Relaxed structures from a DFT study of N on Ge's site at the coherent twin boundary on (111) in Ge (Fd-3m)

They can include metastable forms, forms that only their symmetry keeps from distorting, and reference structures, such as a clean host or a free molecule. Many lattices were held, and may come from another functional. Learned potentials proposed many of the starting structures, and made any amorphous part.

A periodic cell with the fault and a point defect at one site (239 Ge and 1 N atoms, charge +1), relaxed in r2SCAN:
240
Lattice="12.0491 -6.9566 0 0 13.9131 0 0 0 32.8123" pbc="T T T"
Ge 6.031 -3.48 -0.003
Ge 10.067 -3.493 0.034
Ge 8.039 -0.004 -0.003
Ge 5.998 3.463 0.035
Ge 10.035 3.476 -0.003
Ge 0.002 6.963 -0.003
Ge 4.016 6.964 -0.003
Ge 8.028 6.953 -0.003
Ge 2.008 10.466 0.034
Ge 4.02 0 2.437
Ge 2.009 3.482 2.437
Ge 12.046 6.955 2.436
Ge 6.032 -3.478 2.455
Ge 10.078 -3.499 2.516
Ge 8.038 -0.007 2.455
Ge 5.989 3.459 2.517
Ge 10.033 3.478 2.455
Ge 0.003 6.964 2.455
Ge 4.013 6.966 2.455
Ge 8.028 6.951 2.455
Ge 2.008 10.478 2.516
Ge 8.042 -4.644 3.278
Ge 6.027 -1.159 3.265
Ge 10.053 -1.163 3.278
Ge 2.009 -1.076 3.326
Ge 0.072 2.279 3.327
Ge 3.947 2.279 3.329
Ge 8.024 2.311 3.279
Ge 12.048 2.331 3.278
Ge 2.009 5.8 3.265
Ge 6.013 5.795 3.279
Ge 10.039 5.797 3.265
Ge 4.019 9.289 3.278
Ge 8.093 -4.653 5.726
Ge 6.046 -1.171 5.716
Ge 10.085 -1.205 5.726
Ge 7.97 2.305 5.726
Ge 2.008 5.822 5.716
Ge 5.98 5.752 5.726
Ge 10.019 5.785 5.715
Ge 0.015 9.336 5.726
Ge 3.998 9.337 5.726
Ge 2.007 -0.851 5.826
Ge 0.267 2.165 5.826
Ge 3.747 2.164 5.827
N 2.007 1.158 6.526
Ge 10.135 -5.832 6.564
Ge 8.053 -2.33 6.554
Ge 4.002 -2.218 6.564
Ge 5.93 1.125 6.564
Ge 10.04 1.16 6.551
Ge 0.079 4.576 6.564
Ge 3.939 4.575 6.564
Ge 8.014 4.628 6.555
Ge 2.008 8.14 6.554
Ge 6.024 8.116 6.551
Ge 0.016 11.694 6.564
Ge 2.009 1.16 8.692
Ge 4.033 -2.321 9.028
Ge 8.035 -2.318 9.029
Ge 6.036 1.148 9.028
Ge 10.042 1.16 9.023
Ge 8.032 4.638 9.029
Ge 12.034 4.635 9.028
Ge 0.006 4.653 9.028
Ge 4.012 4.654 9.028
Ge 2.009 8.118 9.028
Ge 6.026 8.117 9.023
Ge 10.031 8.105 9.028
Ge 2.008 -1.133 9.74
Ge 0.023 2.306 9.74
Ge 3.995 2.307 9.739
Ge 10.038 -1.155 9.844
Ge 8.038 2.319 9.844
Ge 12.047 2.315 9.844
Ge 6.027 5.802 9.845
Ge 4.018 9.271 9.844
Ge 8.028 9.276 9.844
Ge 6.029 -1.162 9.861
Ge 2.008 5.803 9.861
Ge 10.036 5.795 9.861
Ge 2.009 -1.116 12.235
Ge 0.038 2.298 12.235
Ge 3.98 2.298 12.233
Ge 6.03 -1.162 12.31
Ge 10.047 -1.159 12.297
Ge 8.031 2.315 12.297
Ge 12.048 2.323 12.296
Ge 2.009 5.803 12.31
Ge 6.02 5.798 12.297
Ge 10.037 5.795 12.31
Ge 4.02 9.28 12.297
Ge 8.036 9.272 12.297
Ge 6.029 -3.481 13.12
Ge 10.065 -3.492 13.073
Ge 0.003 0.001 13.1
Ge 4.014 0.002 13.1
Ge 8.037 -0.002 13.12
Ge 2.009 3.475 13.1
Ge 6.002 3.465 13.073
Ge 10.037 3.476 13.12
Ge 0 6.961 13.12
Ge 4.017 6.962 13.12
Ge 8.029 6.954 13.12
Ge 2.008 10.462 13.073
Ge 10.057 -3.487 15.546
Ge 6.01 3.469 15.545
Ge 2.009 10.452 15.546
Ge 6.027 -3.48 15.577
Ge 0.005 0.002 15.565
Ge 4.013 0.002 15.565
Ge 8.036 -0.001 15.576
Ge 2.009 3.473 15.565
Ge 10.04 3.476 15.576
Ge 0 6.959 15.576
Ge 4.018 6.959 15.576
Ge 8.031 6.955 15.576
Ge 10.043 -5.799 16.385
Ge 4.016 -2.316 16.385
Ge 8.044 -2.326 16.378
Ge 2.008 1.159 16.392
Ge 6.022 1.158 16.385
Ge 10.041 1.159 16.397
Ge 0.002 4.635 16.385
Ge 4.014 4.635 16.385
Ge 8.022 4.631 16.377
Ge 2.008 8.129 16.378
Ge 6.024 8.115 16.397
Ge 0 11.596 16.385
Ge 10.043 -5.797 18.847
Ge 4.015 -2.318 18.847
Ge 8.04 -2.324 18.843
Ge 6.023 1.159 18.847
Ge 0.001 4.635 18.847
Ge 4.016 4.635 18.847
Ge 8.026 4.633 18.842
Ge 2.009 8.123 18.842
Ge 0.002 11.595 18.847
Ge 2.008 1.159 18.853
Ge 10.041 1.159 18.855
Ge 6.025 8.115 18.855
Ge 8.034 -4.64 19.668
Ge 2.008 -1.16 19.67
Ge 6.027 -1.162 19.66
Ge 10.042 -1.162 19.668
Ge 0 2.318 19.67
Ge 4.015 2.317 19.67
Ge 8.031 2.317 19.668
Ge 2.008 5.799 19.659
Ge 6.022 5.795 19.668
Ge 10.037 5.794 19.66
Ge 0 9.276 19.668
Ge 4.016 9.276 19.668
Ge 8.034 -4.639 22.127
Ge 2.009 -1.16 22.13
Ge 6.027 -1.161 22.121
Ge 10.042 -1.161 22.127
Ge 0.001 2.319 22.129
Ge 4.017 2.318 22.129
Ge 8.033 2.318 22.127
Ge 2.009 5.799 22.121
Ge 6.025 5.796 22.127
Ge 10.04 5.795 22.121
Ge 0.001 9.276 22.127
Ge 4.017 9.276 22.127
Ge 6.025 -3.479 22.948
Ge 10.041 -3.479 22.95
Ge 8.032 -0.002 22.949
Ge 6.024 3.477 22.949
Ge 10.04 3.478 22.948
Ge 0 6.955 22.947
Ge 4.015 6.955 22.948
Ge 8.033 6.955 22.948
Ge 12.046 6.954 22.949
Ge 2.008 10.434 22.95
Ge 4.019 -0.003 22.95
Ge 2.008 3.48 22.95
Ge 6.025 -3.479 25.43
Ge 10.041 -3.479 25.43
Ge 4.02 -0.002 25.435
Ge 8.032 -0.001 25.431
Ge 2.008 3.481 25.434
Ge 6.025 3.478 25.43
Ge 10.041 3.478 25.431
Ge 0 6.956 25.43
Ge 4.016 6.956 25.431
Ge 8.033 6.955 25.431
Ge 12.046 6.954 25.433
Ge 2.008 10.434 25.43
Ge 8.034 -4.638 26.252
Ge 2.009 -1.161 26.252
Ge 6.029 -1.162 26.261
Ge 10.041 -1.16 26.252
Ge 0 2.319 26.252
Ge 4.018 2.319 26.252
Ge 8.034 2.319 26.252
Ge 2.009 5.801 26.261
Ge 6.026 5.797 26.252
Ge 10.038 5.795 26.261
Ge 0.001 9.275 26.252
Ge 4.017 9.275 26.252
Ge 8.032 -4.638 28.71
Ge 12.048 -4.638 28.71
Ge 6.03 -1.164 28.724
Ge 10.041 -1.16 28.711
Ge 4.017 2.319 28.71
Ge 8.032 2.318 28.71
Ge 2.007 5.804 28.724
Ge 6.024 5.797 28.71
Ge 10.034 5.793 28.724
Ge -0.001 9.275 28.71
Ge 4.016 9.275 28.711
Ge 2.008 12.752 28.71
Ge 10.039 -5.796 29.53
Ge 8.043 -2.325 29.544
Ge 12.047 -2.319 29.531
Ge 2.009 1.16 29.522
Ge 6.026 1.16 29.531
Ge 10.041 1.159 29.528
Ge 4.018 4.639 29.531
Ge 8.022 4.631 29.544
Ge 2.008 8.128 29.544
Ge 6.025 8.116 29.528
Ge 0 11.592 29.53
Ge 4.016 11.592 29.531
Ge 4.019 -2.32 31.992
Ge 8.051 -2.33 32.012
Ge 2.008 1.16 31.98
Ge 6.027 1.158 31.992
Ge 10.041 1.159 31.987
Ge 0 4.641 31.992
Ge 4.016 4.641 31.992
Ge 8.014 4.627 32.013
Ge 12.046 4.636 31.991
Ge 2.008 8.138 32.012
Ge 6.024 8.117 31.986
Ge 10.038 8.114 31.991
Ge 0 0 32.792
Ge 4.018 0 32.794
Ge 2.009 3.48 32.794

A periodic cell with the fault and a point defect at one site (239 Ge and 1 N atoms, charge +1), relaxed in r2SCAN:
240
Lattice="12.0491 -6.9566 0 0 13.9131 0 0 0 32.8123" pbc="T T T"
Ge 4.017 0.044 0.05
Ge 2.047 3.456 0.05
Ge 5.985 3.455 0.052
Ge 10.033 -3.473 2.448
Ge 0.006 0.004 2.446
Ge 8.025 0.004 2.446
Ge 12.041 0.006 2.448
Ge 10.05 3.483 2.448
Ge 4.015 6.949 2.446
Ge 8.04 6.963 2.449
Ge 2.007 10.426 2.448
Ge 6.025 10.426 2.448
Ge 4.016 0.033 2.544
Ge 2.036 3.462 2.544
Ge 5.997 3.463 2.546
Ge 8.033 -4.636 3.273
Ge 12.041 -4.632 3.261
Ge 6.025 -1.169 3.261
Ge 10.033 -1.154 3.258
Ge 8.042 2.324 3.261
Ge 1.999 5.803 3.261
Ge 6.033 5.804 3.261
Ge 10.049 5.803 3.258
Ge 0 9.276 3.273
Ge 4.017 9.267 3.257
Ge 2.008 12.744 3.261
Ge 4.015 2.319 3.593
Ge 2.08 -1.095 5.702
Ge 5.95 -1.094 5.702
Ge 10.015 -1.147 5.707
N 4.009 2.316 5.722
Ge 12.045 2.32 5.724
Ge 0.089 2.351 5.702
Ge 7.937 2.353 5.701
Ge 2.026 5.703 5.703
Ge 6.003 5.7 5.702
Ge 10.063 5.812 5.707
Ge 4.012 9.249 5.706
Ge 8.029 9.274 5.724
Ge 2.274 1.315 6.441
Ge 5.754 1.316 6.44
Ge 4.014 4.329 6.441
Ge 10.102 -5.783 6.546
Ge 7.99 -2.271 6.546
Ge 12.024 -2.304 6.538
Ge 9.975 1.172 6.545
Ge 8.057 4.653 6.538
Ge 2.026 8.057 6.546
Ge 6 8.055 6.545
Ge 0.041 11.644 6.546
Ge 4.016 11.567 6.537
Ge 10.055 -5.792 9.017
Ge 8.021 -2.308 9.017
Ge 12.035 -2.31 9.01
Ge 2.076 1.2 8.965
Ge 5.957 1.199 8.964
Ge 10.026 1.164 9.016
Ge 4.015 4.561 8.965
Ge 8.046 4.647 9.011
Ge 2.011 8.102 9.017
Ge 6.019 8.103 9.016
Ge 0.011 11.607 9.017
Ge 4.016 11.58 9.01
Ge 8.031 -4.638 9.827
Ge 10.029 -1.153 9.84
Ge 2.023 -1.136 9.804
Ge 6.008 -1.137 9.804
Ge 0.026 2.321 9.804
Ge 8.006 2.322 9.803
Ge 12.048 2.32 9.826
Ge 2.017 5.773 9.805
Ge 6.012 5.774 9.804
Ge 10.05 5.804 9.842
Ge 4.014 9.264 9.84
Ge 4.016 2.32 9.928
Ge 8.033 -4.637 12.285
Ge 10.041 -1.159 12.293
Ge 2.012 -1.142 12.273
Ge 6.022 -1.142 12.274
Ge 0.017 2.315 12.274
Ge 8.017 2.314 12.273
Ge 2.022 5.787 12.275
Ge 6.012 5.787 12.274
Ge 10.042 5.798 12.294
Ge 0 9.276 12.284
Ge 4.016 9.276 12.293
Ge 4.017 2.32 12.365
Ge 6.025 -3.468 13.096
Ge 10.049 -3.483 13.096
Ge 0.002 0.002 13.107
Ge 4.017 -0.008 13.129
Ge 8.031 0.002 13.108
Ge 2.001 3.483 13.13
Ge 6.032 3.483 13.131
Ge 10.033 3.473 13.096
Ge 0.008 6.953 13.096
Ge 4.016 6.955 13.108
Ge 8.024 6.953 13.096
Ge 2.007 10.445 13.096
Ge 6.026 -3.472 15.562
Ge 10.047 -3.481 15.562
Ge 0.002 0.001 15.569
Ge 4.018 -0.005 15.586
Ge 8.033 0.001 15.57
Ge 2.005 3.482 15.586
Ge 6.03 3.482 15.587
Ge 10.037 3.475 15.562
Ge 0.006 6.954 15.562
Ge 4.018 6.956 15.57
Ge 8.029 6.955 15.562
Ge 2.009 10.441 15.561
Ge 8.036 -2.321 16.383
Ge 12.046 -2.317 16.397
Ge 2.008 1.159 16.396
Ge 6.026 1.159 16.396
Ge 10.044 1.157 16.384
Ge 4.017 4.64 16.396
Ge 8.038 4.64 16.397
Ge 12.046 4.636 16.383
Ge 2.009 8.12 16.383
Ge 6.025 8.12 16.384
Ge 10.039 8.114 16.383
Ge 4.017 11.59 16.396
Ge 10.041 -5.798 18.848
Ge 8.035 -2.32 18.847
Ge 10.044 1.159 18.848
Ge 2.009 8.118 18.847
Ge 6.026 8.118 18.848
Ge 0 11.593 18.847
Ge 2.009 1.159 18.856
Ge 6.027 1.159 18.856
Ge -0.001 4.639 18.857
Ge 4.018 4.639 18.856
Ge 8.037 4.639 18.857
Ge 4.018 11.592 18.857
Ge 8.034 -4.638 19.67
Ge 12.048 -4.639 19.671
Ge 6.027 -1.161 19.671
Ge 10.039 -1.159 19.672
Ge 4.017 2.319 19.672
Ge 8.036 2.317 19.671
Ge 2.009 5.799 19.671
Ge 6.026 5.8 19.671
Ge 10.044 5.798 19.672
Ge 0.001 9.275 19.669
Ge 4.017 9.273 19.672
Ge 2.007 12.752 19.671
Ge 8.035 -4.638 22.13
Ge 2.008 -1.16 22.13
Ge 6.028 -1.16 22.13
Ge 10.041 -1.159 22.131
Ge 0 2.317 22.131
Ge 4.018 2.319 22.13
Ge 8.036 2.317 22.131
Ge 2.01 5.799 22.13
Ge 6.026 5.8 22.131
Ge 10.044 5.798 22.131
Ge 0.002 9.276 22.13
Ge 4.018 9.274 22.13
Ge 4.017 -0.001 22.95
Ge 2.008 3.478 22.95
Ge 6.026 3.479 22.949
Ge 6.025 -3.479 22.951
Ge 10.042 -3.478 22.953
Ge 0 -0.001 22.959
Ge 8.034 -0.001 22.959
Ge 10.042 3.478 22.953
Ge 0 6.956 22.951
Ge 4.017 6.957 22.959
Ge 8.034 6.956 22.953
Ge 2.009 10.434 22.953
Ge 6.025 -3.477 25.433
Ge 10.043 -3.48 25.435
Ge 4.017 -0.001 25.431
Ge 8.036 -0.002 25.443
Ge 2.009 3.478 25.432
Ge 6.025 3.478 25.431
Ge 10.04 3.477 25.435
Ge 0.002 6.955 25.434
Ge 4.017 6.96 25.443
Ge 8.032 6.955 25.435
Ge 12.046 6.954 25.443
Ge 2.009 10.436 25.435
Ge 8.034 -4.638 26.254
Ge 2.011 -1.159 26.259
Ge 6.025 -1.159 26.258
Ge 10.049 -1.163 26.264
Ge 0.003 2.319 26.259
Ge 4.018 2.319 26.252
Ge 8.032 2.32 26.259
Ge 2.01 5.795 26.258
Ge 6.026 5.795 26.259
Ge 10.036 5.793 26.265
Ge 0.002 9.275 26.254
Ge 4.018 9.283 26.264
Ge 8.033 -4.638 28.711
Ge 2.009 -1.158 28.718
Ge 6.025 -1.158 28.718
Ge 10.053 -1.167 28.726
Ge 0.002 2.317 28.718
Ge 4.016 2.318 28.71
Ge 8.03 2.317 28.718
Ge 2.01 5.795 28.718
Ge 6.023 5.795 28.718
Ge 10.029 5.789 28.728
Ge 0 9.274 28.711
Ge 4.017 9.288 28.726
Ge 8.036 -2.319 29.528
Ge 2.013 1.161 29.534
Ge 6.021 1.161 29.535
Ge 10.043 1.158 29.528
Ge 4.017 4.633 29.535
Ge 2.011 8.117 29.528
Ge 6.025 8.117 29.528
Ge 10.04 8.114 29.529
Ge -0.001 11.593 29.529
Ge 4.018 -2.301 29.557
Ge 0.016 4.628 29.557
Ge 8.017 4.628 29.559
Ge 4.016 -2.294 32.03
Ge 8.036 -2.319 31.985
Ge 2.01 1.16 31.998
Ge 6.022 1.16 31.998
Ge 10.042 1.156 31.985
Ge 0.022 4.624 32.03
Ge 4.016 4.635 31.998
Ge 8.009 4.624 32.032
Ge 12.046 4.637 31.986
Ge 2.01 8.117 31.985
Ge 6.023 8.118 31.985
Ge 10.04 8.113 31.986
Ge 6.028 -3.476 32.806
Ge 10.042 -3.482 32.807
Ge 0 0 32.803
Ge 8.033 0 32.803
Ge 10.04 3.474 32.807
Ge 0.004 6.958 32.806
Ge 4.017 6.957 32.803
Ge 8.03 6.958 32.807
Ge 2.006 10.436 32.806

A periodic cell with the fault and a point defect at one site (239 Ge and 1 N atoms, charge +1), relaxed in r2SCAN:
240
Lattice="12.0491 -6.9566 0 0 13.9131 0 0 0 32.8123" pbc="T T T"
Ge 6.03 -3.465 -0.001
Ge 10.051 -3.485 0
Ge 10.034 3.471 0
Ge 0.013 6.955 0
Ge 8.023 6.955 0
Ge 2.007 10.447 0
Ge 4.018 0.084 0.051
Ge 2.082 3.438 0.052
Ge 5.954 3.438 0.053
Ge 10.098 -3.492 2.449
Ge 6.01 -3.422 2.449
Ge 8.05 -0.01 2.448
Ge 9.984 3.465 2.449
Ge 0.041 6.916 2.449
Ge 7.993 6.915 2.449
Ge 12.032 6.947 2.447
Ge 4.016 6.977 2.448
Ge 2.025 10.492 2.449
Ge 4.017 0.303 2.555
Ge 2.271 3.327 2.555
Ge 5.763 3.327 2.556
Ge 8.035 -4.637 3.276
Ge 10.061 -1.169 3.272
Ge 2.028 -1.066 3.285
Ge 6.007 -1.068 3.286
Ge 0.09 2.29 3.286
N 4.017 2.319 3.269
Ge 7.944 2.291 3.286
Ge 2.079 5.736 3.286
Ge 5.956 5.735 3.286
Ge 10.024 5.788 3.272
Ge 0.001 9.277 3.276
Ge 4.018 9.298 3.272
Ge 4.015 2.319 5.398
Ge 8.032 -4.638 5.726
Ge 12.038 -4.642 5.725
Ge 6.034 -1.166 5.726
Ge 10.047 -1.163 5.722
Ge 8.043 2.314 5.726
Ge 2.007 5.809 5.726
Ge 6.026 5.809 5.726
Ge 10.035 5.794 5.722
Ge -0.001 9.275 5.726
Ge 4.016 9.283 5.722
Ge 1.998 12.746 5.725
Ge 2.035 1.175 6.443
Ge 5.997 1.176 6.444
Ge 4.017 4.607 6.444
Ge 4.017 -2.313 6.541
Ge 8.044 -2.321 6.547
Ge 10.048 1.152 6.547
Ge 0.005 4.636 6.541
Ge 8.029 4.636 6.541
Ge 12.04 4.636 6.547
Ge 2.012 8.127 6.547
Ge 6.022 8.127 6.547
Ge 10.034 8.109 6.547
Ge 10.043 -5.797 9.022
Ge 8.032 -2.317 9.022
Ge 12.046 -2.317 9.016
Ge 2.044 1.18 8.961
Ge 5.989 1.18 8.962
Ge 10.039 1.16 9.022
Ge 4.016 4.597 8.962
Ge 8.035 4.639 9.016
Ge 2.009 8.114 9.022
Ge 6.024 8.115 9.022
Ge 0.001 11.596 9.022
Ge 4.016 11.591 9.016
Ge 8.032 -4.638 9.843
Ge 10.039 -1.159 9.843
Ge 2.011 -1.143 9.812
Ge 6.019 -1.143 9.813
Ge 0.016 2.314 9.812
Ge 8.016 2.314 9.812
Ge 2.019 5.785 9.813
Ge 6.011 5.785 9.812
Ge 10.041 5.797 9.842
Ge -0.001 9.275 9.843
Ge 4.015 9.274 9.843
Ge 4.016 2.318 9.85
Ge 8.033 -4.638 12.298
Ge 10.043 -1.16 12.297
Ge 2.008 -1.148 12.278
Ge 6.025 -1.148 12.278
Ge 0.01 2.313 12.278
Ge 4.017 2.319 12.308
Ge 8.024 2.313 12.278
Ge 2.019 5.792 12.279
Ge 6.015 5.792 12.278
Ge 10.04 5.796 12.297
Ge 0 9.276 12.298
Ge 4.017 9.277 12.297
Ge 6.024 -3.47 13.104
Ge 10.048 -3.483 13.105
Ge 0 0 13.11
Ge 4.016 -0.002 13.112
Ge 8.032 0 13.111
Ge 2.006 3.479 13.112
Ge 6.026 3.479 13.112
Ge 10.033 3.474 13.104
Ge 0.007 6.952 13.104
Ge 4.016 6.956 13.111
Ge 8.025 6.952 13.104
Ge 2.008 10.443 13.105
Ge 6.024 -3.473 15.567
Ge 10.046 -3.481 15.568
Ge 0 0 15.571
Ge 4.016 -0.001 15.574
Ge 8.033 0 15.571
Ge 2.008 3.479 15.574
Ge 6.025 3.479 15.574
Ge 10.037 3.476 15.568
Ge 0.004 6.954 15.567
Ge 4.016 6.956 15.572
Ge 8.028 6.954 15.568
Ge 2.009 10.44 15.568
Ge 4.016 -2.319 16.394
Ge 8.035 -2.321 16.387
Ge 2.007 1.159 16.392
Ge 6.024 1.159 16.391
Ge 10.042 1.157 16.387
Ge 0 4.637 16.394
Ge 4.016 4.637 16.391
Ge 8.032 4.637 16.394
Ge 12.046 4.636 16.387
Ge 2.008 8.118 16.387
Ge 6.023 8.118 16.387
Ge 10.038 8.114 16.387
Ge 8.034 -2.32 18.849
Ge 10.042 1.158 18.849
Ge 12.047 4.636 18.849
Ge 2.008 8.117 18.849
Ge 6.024 8.117 18.849
Ge 10.039 8.115 18.849
Ge 4.016 -2.319 18.856
Ge 2.008 1.159 18.853
Ge 6.024 1.159 18.853
Ge 0 4.637 18.856
Ge 4.016 4.637 18.853
Ge 8.032 4.637 18.856
Ge 12.047 -4.64 19.671
Ge 6.026 -1.16 19.671
Ge 10.039 -1.16 19.67
Ge 4.015 2.318 19.672
Ge 8.033 2.316 19.671
Ge 2.008 5.798 19.671
Ge 6.022 5.798 19.671
Ge 10.04 5.796 19.671
Ge -0.001 9.275 19.67
Ge 4.015 9.274 19.67
Ge 8.032 9.274 19.67
Ge 2.005 12.753 19.671
Ge 8.033 -4.638 22.13
Ge 6.028 -1.16 22.131
Ge 10.041 -1.16 22.129
Ge -0.001 2.316 22.131
Ge 4.017 2.318 22.13
Ge 8.035 2.316 22.131
Ge 2.01 5.799 22.131
Ge 6.023 5.799 22.131
Ge 10.041 5.797 22.13
Ge 0 9.275 22.13
Ge 4.016 9.275 22.129
Ge 2.006 12.753 22.131
Ge 4.016 -0.002 22.95
Ge 2.006 3.478 22.95
Ge 6.025 3.478 22.949
Ge 10.04 -3.479 22.952
Ge 8.035 -0.003 22.961
Ge 12.048 -0.001 22.951
Ge 10.04 3.478 22.952
Ge 4.016 6.959 22.961
Ge 8.033 6.955 22.952
Ge 12.046 6.954 22.96
Ge 2.008 10.433 22.952
Ge 6.023 10.433 22.951
Ge 6.025 -3.479 25.432
Ge 10.041 -3.479 25.433
Ge 4.016 -0.002 25.431
Ge 8.039 -0.004 25.447
Ge 2.007 3.478 25.431
Ge 6.025 3.478 25.431
Ge 10.041 3.477 25.434
Ge 0 6.956 25.432
Ge 4.016 6.963 25.447
Ge 8.032 6.956 25.434
Ge 12.043 6.952 25.446
Ge 2.008 10.434 25.433
Ge 4.017 2.319 26.248
Ge 8.034 -4.638 26.255
Ge 2.009 -1.161 26.256
Ge 6.025 -1.161 26.256
Ge 10.053 -1.166 26.27
Ge 0 2.32 26.256
Ge 8.034 2.32 26.257
Ge 2.007 5.797 26.257
Ge 6.027 5.797 26.257
Ge 10.031 5.791 26.271
Ge 0.001 9.275 26.255
Ge 4.017 9.288 26.27
Ge 8.033 -4.637 28.711
Ge 12.047 -4.64 28.715
Ge 6.028 -1.161 28.715
Ge 10.061 -1.171 28.736
Ge 4.017 2.319 28.703
Ge 8.036 2.317 28.715
Ge 2.009 5.8 28.715
Ge 6.025 5.8 28.715
Ge 10.022 5.786 28.736
Ge 0.001 9.275 28.712
Ge 4.017 9.298 28.736
Ge 2.006 12.752 28.714
Ge 8.04 -2.319 29.532
Ge 2.009 1.16 29.516
Ge 6.026 1.159 29.517
Ge 10.046 1.155 29.532
Ge 4.017 4.639 29.517
Ge 12.044 4.636 29.532
Ge 2.012 8.122 29.532
Ge 6.024 8.123 29.532
Ge 10.037 8.112 29.532
Ge 4.017 -2.287 29.57
Ge 0.028 4.622 29.57
Ge 8.006 4.622 29.571
Ge 8.042 -2.317 31.989
Ge 2.005 1.158 31.972
Ge 6.029 1.158 31.973
Ge 10.046 1.152 31.99
Ge 4.018 4.643 31.973
Ge 12.043 4.638 31.989
Ge 2.014 8.123 31.989
Ge 6.021 8.124 31.99
Ge 10.038 8.11 31.989
Ge 4.017 -2.276 32.052
Ge 0.038 4.617 32.053
Ge 7.998 4.618 32.053
Ge 0 0 32.804
Ge 8.035 0.001 32.806
Ge 4.019 6.959 32.806
